Relaxed surfaces of HfMo7 (C2/m)

Miller indices refer to the conventional cell with roughly a = 5.5 Å, b = 9.0 Å, c = 5.5 Å, beta = 109.5°. A slab's termination, or an adsorbate's site, needn't be the most stable one. Unless it was free, the lattice is the bulk crystal's, which may come from another functional.

A (110) slab (3 Hf and 21 Mo atoms), relaxed in r2SCAN with the first 8 atoms held:
24
Lattice="5.2795 0 0 -0.963 5.4281 0 0 0 26.307" pbc="T T F"
Hf 0 0 12.01
Mo 2.442 1.369 12.007
Mo -0.481 2.714 12.01
Mo 1.875 4.059 12.013
Mo 3.388 3.391 14.227
Mo 3.819 0.677 14.3
Mo 0.963 2.034 14.263
Mo 0.482 4.748 14.263
Hf 2.409 1.359 7.384
Mo -0.4 2.733 7.632
Mo 1.911 4.066 7.642
Mo 4.242 5.408 7.63
Mo 3.834 0.685 9.736
Mo 3.341 3.363 9.743
Mo 0.512 4.774 9.713
Mo 0.945 2.032 9.773
Mo 0.044 0.003 16.533
Mo 2.413 1.353 16.524
Mo 4.773 2.701 16.539
Hf 1.925 4.061 16.517
Mo 3.847 0.673 18.649
Mo 0.954 2.029 18.656
Mo 3.415 3.383 18.719
Mo 0.432 4.763 18.716

A (010) slab (3 Hf and 21 Mo atoms), relaxed in r2SCAN with the first 8 atoms held:
24
Lattice="5.5128 0 0 1.8444 5.2069 0 0 0 26.2884" pbc="T T F"
Mo 0 0 11.999
Mo 2.756 0 11.999
Hf 0.922 2.603 11.999
Mo 3.679 2.603 11.999
Mo 4.591 1.321 14.209
Mo 2.766 3.886 14.209
Mo 1.844 1.282 14.289
Mo 5.514 3.925 14.289
Hf 0 0 7.378
Mo 2.756 0 7.63
Mo 0.922 2.603 7.621
Mo 3.679 2.603 7.656
Mo 1.819 1.264 9.693
Mo 5.539 3.943 9.693
Mo 4.595 1.31 9.781
Mo 2.763 3.897 9.781
Hf 0 0 16.502
Mo 2.756 0 16.487
Mo 0.922 2.603 16.518
Mo 3.679 2.603 16.529
Mo 1.84 1.307 18.631
Mo 5.517 3.899 18.631
Mo 4.548 1.33 18.699
Mo 2.809 3.876 18.699

A (001) slab (3 Hf and 21 Mo atoms), relaxed in r2SCAN with the first 8 atoms held:
24
Lattice="5.2795 0 0 -2.3896 4.7077 0 0 0 29.2797" pbc="T T F"
Mo 3.819 1.997 12.696
Mo 0.052 4.309 12.696
Mo 0.963 1.569 13.985
Mo 2.408 3.923 13.985
Mo 3.388 1.142 15.274
Mo -0.515 3.538 15.274
Mo 0.482 0.785 16.583
Hf 1.927 3.139 16.583
Mo 3.313 1.147 7.688
Mo -0.477 3.473 7.688
Mo 0.456 0.743 8.712
Mo 1.923 3.132 8.772
Mo 2.857 0.443 10.036
Mo -0.898 2.748 10.036
Hf 0.009 0.015 11.369
Mo 1.45 2.363 11.354
Mo 2.846 0.419 17.908
Mo -0.915 2.727 17.908
Mo 1.423 2.318 19.196
Mo 2.888 4.704 19.225
Mo 3.783 1.992 20.464
Mo 0.064 4.275 20.464
Mo 2.432 3.962 21.546
Hf 0.995 1.621 21.789

A (11-1) slab (3 Hf and 21 Mo atoms), relaxed in r2SCAN with the first 8 atoms held:
24
Lattice="5.2795 0 0 1.9269 6.071 0 0 0 26.0705" pbc="T T F"
Mo 3.819 2.154 11.543
Mo 4.765 5.156 11.53
Mo 1.445 1.217 12.526
Mo 2.408 4.253 12.526
Mo 4.351 0.281 13.509
Mo 5.332 3.349 13.522
Hf 2.89 2.434 14.541
Mo 3.853 5.47 14.541
Mo 1.807 2.773 7.704
Mo 2.855 5.778 7.731
Mo 4.893 1.842 8.486
Mo 5.838 4.794 8.468
Mo 2.437 0.913 9.452
Mo 3.4 3.92 9.452
Hf 5.277 0.001 10.528
Mo 6.231 3.038 10.532
Mo 5.732 1.501 15.511
Mo 6.68 4.58 15.589
Mo 3.346 0.595 16.573
Mo 4.325 3.662 16.598
Mo 1.91 2.732 17.513
Mo 2.876 5.782 17.497
Mo 4.994 1.79 18.31
Hf 5.721 4.868 18.591

A (130) slab (4 Hf and 28 Mo atoms), relaxed in r2SCAN with the first 16 atoms held:
32
Lattice="5.5128 0 0 2.7667 9.0137 0 0 0 24.1661" pbc="T T F"
Mo 0.922 2.256 10.124
Mo 3.679 2.256 10.124
Mo 3.688 6.726 10.099
Mo 6.436 6.8 10.149
Hf 0 0 11.424
Mo 2.756 0 11.424
Mo 5.514 4.504 11.379
Mo 2.766 4.51 11.468
Mo 1.844 2.214 12.698
Mo 4.591 2.288 12.748
Mo 4.601 6.758 12.723
Mo 7.357 6.758 12.723
Mo 3.679 4.502 14.023
Hf 6.435 4.502 14.023
Mo 6.436 9.006 13.979
Mo 3.688 9.012 14.067
Mo 2.901 2.092 7.744
Mo 2.891 6.909 7.714
Mo 5.598 2.21 7.764
Mo 5.606 6.82 7.781
Hf 1.874 4.504 8.735
Mo 4.626 4.526 8.849
Mo 7.472 8.989 8.785
Mo 1.92 0.021 8.862
Mo 2.735 2.244 15.303
Mo 5.448 2.275 15.324
Mo 2.73 6.689 15.288
Mo 5.457 6.795 15.328
Mo 4.473 4.496 16.426
Mo 4.538 8.991 16.373
Mo 1.946 4.496 16.501
Hf 4.494 0.005 16.611

A (111) slab (4 Hf and 28 Mo atoms), relaxed in r2SCAN with the first 12 atoms held:
32
Lattice="5.2795 0 0 1.4267 8.1485 0 0 0 26.2624" pbc="T T F"
Hf 0 0 11.257
Mo 3.353 4.074 11.257
Mo 2.442 1.142 12.011
Mo 5.777 5.225 11.977
Mo 4.798 2.261 12.758
Mo 2.872 6.335 12.758
Mo 1.875 3.38 13.504
Mo 5.245 7.446 13.539
Mo 0.963 0.448 14.259
Hf 4.317 4.522 14.259
Mo 3.388 1.599 14.979
Mo 1.479 5.664 15.014
Mo 3.464 6.611 7.735
Mo 5.114 2.411 7.759
Hf 2.366 3.652 8.105
Mo 5.605 7.617 8.416
Mo 1.397 0.746 8.947
Mo 4.833 4.714 9.018
Mo 3.808 1.815 9.721
Mo 1.931 5.895 9.706
Mo 0.975 2.951 10.537
Mo 4.271 6.998 10.548
Mo 0.472 2.653 15.744
Mo 3.811 6.832 15.749
Mo 2.844 3.82 16.6
Mo 6.155 7.886 16.572
Mo 5.287 4.971 17.215
Hf 1.906 0.892 17.415
Mo 4.452 2.152 17.89
Mo 2.608 6.126 17.898
Mo 1.283 3.398 18.582
Mo 4.878 6.968 18.597

A (22-1) slab (5 Hf and 35 Mo atoms), relaxed in r2SCAN with the first 16 atoms held:
40
Lattice="5.2795 0 0 0.9639 10.5109 0 0 0 26.0634" pbc="T T F"
Mo 3.388 4.014 10.966
Mo 3.802 9.275 11.007
Mo 0.963 2.804 11.581
Mo 1.445 8.059 11.581
Mo 3.819 1.593 12.196
Mo 4.369 6.842 12.155
Mo 1.445 0.352 12.745
Hf 1.927 5.607 12.745
Mo 4.765 4.372 13.335
Mo 5.314 9.621 13.293
Mo 2.408 3.155 13.908
Mo 2.89 8.411 13.908
Mo 5.332 1.939 14.482
Mo 5.746 7.2 14.524
Hf 2.89 0.703 15.072
Mo 3.372 5.959 15.072
Mo 1.065 0.817 7.771
Mo 1.595 6.186 7.799
Hf 4.345 4.901 8.005
Mo 4.778 10.078 8.181
Mo 2.527 9.005 8.673
Mo 1.852 3.755 8.771
Mo 4.816 2.445 9.244
Mo 5.344 7.71 9.228
Mo 2.441 1.234 9.798
Mo 2.884 6.498 9.852
Hf 5.269 0.001 10.421
Mo 5.722 5.237 10.412
Mo 0.969 4.747 15.613
Mo 1.425 9.971 15.609
Mo 3.86 3.518 16.28
Mo 4.337 8.772 16.253
Mo 1.385 2.258 16.84
Mo 1.94 7.531 16.8
Mo 4.321 0.974 17.408
Hf 4.738 6.332 17.543
Mo 2.21 4.975 17.793
Mo 2.796 10.305 17.797
Mo 5.361 3.741 18.332
Mo 5.821 9.259 18.333

A (20-1) slab (4 Hf and 28 Mo atoms), relaxed in r2SCAN with the first 12 atoms held:
32
Lattice="6.9352 0 0 -1.0969 6.8479 0 0 0 25.1836" pbc="T T F"
Mo 5.111 1.556 10.885
Mo 1.095 4.98 10.885
Mo 0.695 2.312 11.55
Mo 3.666 5.796 11.55
Hf 3.286 3.111 12.244
Mo -0.73 6.535 12.244
Mo 2.906 0.426 12.939
Mo 5.877 3.911 12.939
Mo 5.477 1.243 13.604
Mo 1.461 4.667 13.604
Mo 1.113 2.06 14.269
Mo 3.981 5.423 14.269
Mo 2.281 1.069 7.814
Mo 5.144 4.427 7.814
Mo 4.73 1.88 8.347
Mo 0.814 5.218 8.348
Mo 0.433 2.69 8.905
Mo 3.251 5.995 8.905
Hf 6.927 0.007 9.403
Mo 2.923 3.421 9.449
Mo 2.576 0.77 10.22
Mo 5.485 4.183 10.22
Hf -0.365 6.224 14.922
Mo 3.636 2.812 14.979
Mo 3.294 0.211 15.693
Mo 6.15 3.562 15.693
Mo 5.819 0.952 16.222
Mo 1.784 4.392 16.265
Mo 1.406 1.668 16.809
Mo 4.414 5.196 16.809
Mo 0.004 5.909 17.472
Hf 3.977 2.522 17.597

A (13-1) slab (10 Hf and 70 Mo atoms), relaxed in r2SCAN:
80
Lattice="6.3694 0 0 3.1558 16.2411 0 0 0 27.4853" pbc="T T F"
Mo 8.123 14.38 7.712
Mo 4.693 14.639 7.697
Mo 1.679 0.943 8.23
Mo 4.777 1.395 8.352
Mo 6.353 9.146 8.358
Mo 3.162 9.296 8.375
Hf 4.781 4.427 8.584
Hf 6.348 12.426 8.557
Mo 3.111 12.592 8.808
Mo 1.6 4.318 8.992
Mo 1.549 7.533 9.326
Mo 4.784 7.498 9.367
Mo 3.135 15.605 9.406
Mo 6.43 15.559 9.367
Mo 3.219 2.535 9.976
Mo 6.369 2.527 9.966
Mo 4.75 10.597 9.981
Mo 7.939 10.594 9.965
Mo 3.162 5.624 10.595
Mo 6.375 5.623 10.618
Mo 4.759 13.73 10.623
Mo 7.947 13.703 10.664
Hf 1.623 0.618 11.251
Mo 4.797 0.63 11.292
Hf 3.169 8.733 11.281
Mo 6.348 8.732 11.287
Mo 4.766 3.743 11.798
Mo 3.191 11.825 11.847
Mo 6.341 11.838 11.799
Mo 1.626 3.698 11.884
Mo 1.588 6.848 12.511
Mo 4.769 6.849 12.489
Mo 3.176 14.972 12.519
Mo 6.366 14.972 12.481
Mo 6.362 1.904 13.135
Mo 7.932 10.014 13.144
Mo 3.213 1.884 13.161
Mo 4.786 10.007 13.158
Hf 6.366 4.993 13.744
Mo 4.769 13.102 13.733
Hf 7.95 13.099 13.741
Mo 3.179 4.991 13.752
Mo 3.161 8.086 14.328
Mo 6.385 8.078 14.341
Mo 4.735 16.209 14.324
Mo 7.955 16.188 14.35
Mo 1.581 3.121 15.004
Mo 4.771 3.12 14.966
Mo 3.178 11.244 14.997
Mo 6.36 11.245 14.974
Mo 4.756 6.268 15.638
Mo 6.322 14.395 15.601
Mo 1.606 6.254 15.686
Mo 3.181 14.35 15.687
Hf 3.169 1.234 16.235
Mo 6.364 1.222 16.194
Hf 4.778 9.36 16.205
Mo 7.969 9.36 16.198
Mo 6.369 4.39 16.821
Mo 3.188 4.363 16.863
Mo 4.786 12.468 16.891
Mo 7.942 12.47 16.867
Mo 3.197 7.496 17.504
Mo 6.378 7.498 17.52
Mo 4.728 15.558 17.509
Mo 7.947 15.565 17.519
Mo 1.518 2.534 18.118
Mo 4.812 2.488 18.079
Mo 3.163 10.595 18.118
Mo 6.398 10.56 18.16
Mo 6.347 13.774 18.493
Mo 4.836 5.5 18.678
Hf 1.599 5.666 18.928
Hf 3.166 13.665 18.901
Mo 6.384 0.457 19.133
Mo 4.786 8.796 19.111
Mo 7.963 8.947 19.127
Mo 3.113 0.908 19.256
Mo 3.255 3.454 19.788
Mo 6.193 3.712 19.773
